Relaxed structures: I4/mmm Rb2HgO2(001) on F-43m InP(110)

3 cells of Rb2HgO2(001) on 2 of InP(110), with [010] along [1-10]; the film is strained by +1.8% and −4.0% in the plane and +0.7% along its normal. The learned potential PET-MAD placed the film on the substrate, for up to three pairs of terminations. DFT then relaxed up to 6 Å on each side of the interface, with the rest of the substrate held and the rest of the film rigid, and the same atoms of each slab alone.

The interface (9 Hg, 22 In, 18 O, 22 P and 18 Rb atoms), relaxed in r2SCAN+rVV10:
89
Lattice="4.162 0 0 0 11.772 0 0 0 57.6" pbc="T T F"
P 2.079 4.235 6.9
P 2.079 10.121 6.9
In 4.16 5.468 7.561
In 4.16 11.354 7.561
In 2.084 2.93 9.121
In 2.084 8.816 9.121
P 0.002 1.466 9.221
P 0.002 7.352 9.221
P 2.082 4.383 11.254
In 0.002 5.865 11.314
P 2.082 10.269 11.254
In 0.002 11.752 11.314
P 0 1.472 13.361
In 2.081 2.943 13.361
P 0 7.358 13.361
In 2.081 8.829 13.361
In 0 0 15.442
P 2.081 4.415 15.442
In 0 5.886 15.442
P 2.081 10.3 15.442
P 0 1.472 17.523
In 2.081 2.943 17.523
P 0 7.358 17.523
In 2.081 8.829 17.523
In 0 0 19.604
P 2.081 4.415 19.604
In 0 5.886 19.604
P 2.081 10.3 19.604
P 0 1.472 21.685
In 2.081 2.943 21.685
P 0 7.358 21.685
In 2.081 8.829 21.685
In 4.16 5.857 23.738
P 2.079 4.377 23.799
P 2.079 10.282 23.787
In 4.16 11.765 23.754
P 4.159 7.353 25.821
P 4.159 1.47 25.859
In 2.078 8.827 25.91
In 2.078 2.952 25.953
In 4.158 5.487 27.507
In 4.158 11.351 27.527
P 2.077 10.089 28.134
P 2.077 4.259 28.164
Rb 2.075 6.602 31.335
Rb 2.074 2.687 31.38
Rb 2.073 10.482 31.539
O 4.154 0.719 31.875
O 4.156 4.663 31.878
O 4.155 8.506 31.931
Hg 4.152 0.713 33.841
Hg 4.152 4.646 33.841
Hg 4.152 8.509 33.89
O 4.149 0.697 35.81
O 4.149 4.618 35.811
O 4.149 8.537 35.856
Rb 2.069 2.656 36.244
Rb 2.069 6.58 36.244
Rb 2.069 10.504 36.244
Rb 4.15 0.694 38.61
Rb 4.15 4.618 38.61
Rb 4.15 8.542 38.61
O 2.068 2.656 39.033
O 2.068 6.58 39.033
O 2.068 10.504 39.033
Hg 2.069 2.656 41.018
Hg 2.069 6.58 41.018
Hg 2.069 10.504 41.018
O 2.068 2.656 43.002
O 2.068 6.58 43.002
O 2.068 10.504 43.002
Rb 4.15 0.694 43.425
Rb 4.15 4.618 43.425
Rb 4.15 8.542 43.425
Rb 2.069 2.656 45.791
Rb 2.069 6.58 45.791
Rb 2.069 10.504 45.791
O 4.149 0.694 46.215
O 4.149 4.618 46.215
O 4.149 8.542 46.215
Hg 4.152 0.698 48.183
Hg 4.152 4.623 48.183
Hg 4.152 8.547 48.183
O 4.155 0.702 50.154
O 4.155 4.625 50.154
O 4.155 8.55 50.154
Rb 2.073 2.662 50.675
Rb 2.073 6.586 50.675
Rb 2.073 10.51 50.675

The strained slab of I4/mmm Rb2HgO2(001) alone (9 Hg, 18 O and 18 Rb atoms), relaxed in r2SCAN+rVV10:
45
Lattice="4.162 0 0 0 11.772 0 0 0 33.6" pbc="T T F"
Rb 2.071 2.664 7.209
Rb 2.071 6.588 7.209
Rb 2.071 10.512 7.209
O 4.152 0.704 7.665
O 4.152 4.628 7.665
O 4.152 8.552 7.665
Hg 4.15 0.696 9.633
Hg 4.15 4.62 9.633
Hg 4.15 8.544 9.633
O 4.148 0.688 11.6
O 4.148 4.612 11.6
O 4.148 8.536 11.6
Rb 2.067 2.651 12.034
Rb 2.067 6.575 12.034
Rb 2.067 10.499 12.034
Rb 4.148 0.689 14.4
Rb 4.148 4.613 14.4
Rb 4.148 8.537 14.4
O 2.067 2.651 14.823
O 2.067 6.575 14.823
O 2.067 10.499 14.823
Hg 2.067 2.651 16.808
Hg 2.067 6.575 16.808
Hg 2.067 10.499 16.808
O 2.067 2.651 18.792
O 2.067 6.575 18.792
O 2.067 10.499 18.792
Rb 4.148 0.689 19.215
Rb 4.148 4.613 19.215
Rb 4.148 8.537 19.215
Rb 2.067 2.651 21.581
Rb 2.067 6.575 21.581
Rb 2.067 10.499 21.581
O 4.148 0.689 22.005
O 4.148 4.613 22.005
O 4.148 8.537 22.005
Hg 4.151 0.693 23.973
Hg 4.151 4.617 23.973
Hg 4.151 8.541 23.973
O 4.154 0.696 25.944
O 4.154 4.62 25.944
O 4.154 8.544 25.944
Rb 2.072 2.656 26.465
Rb 2.072 6.58 26.465
Rb 2.072 10.504 26.465
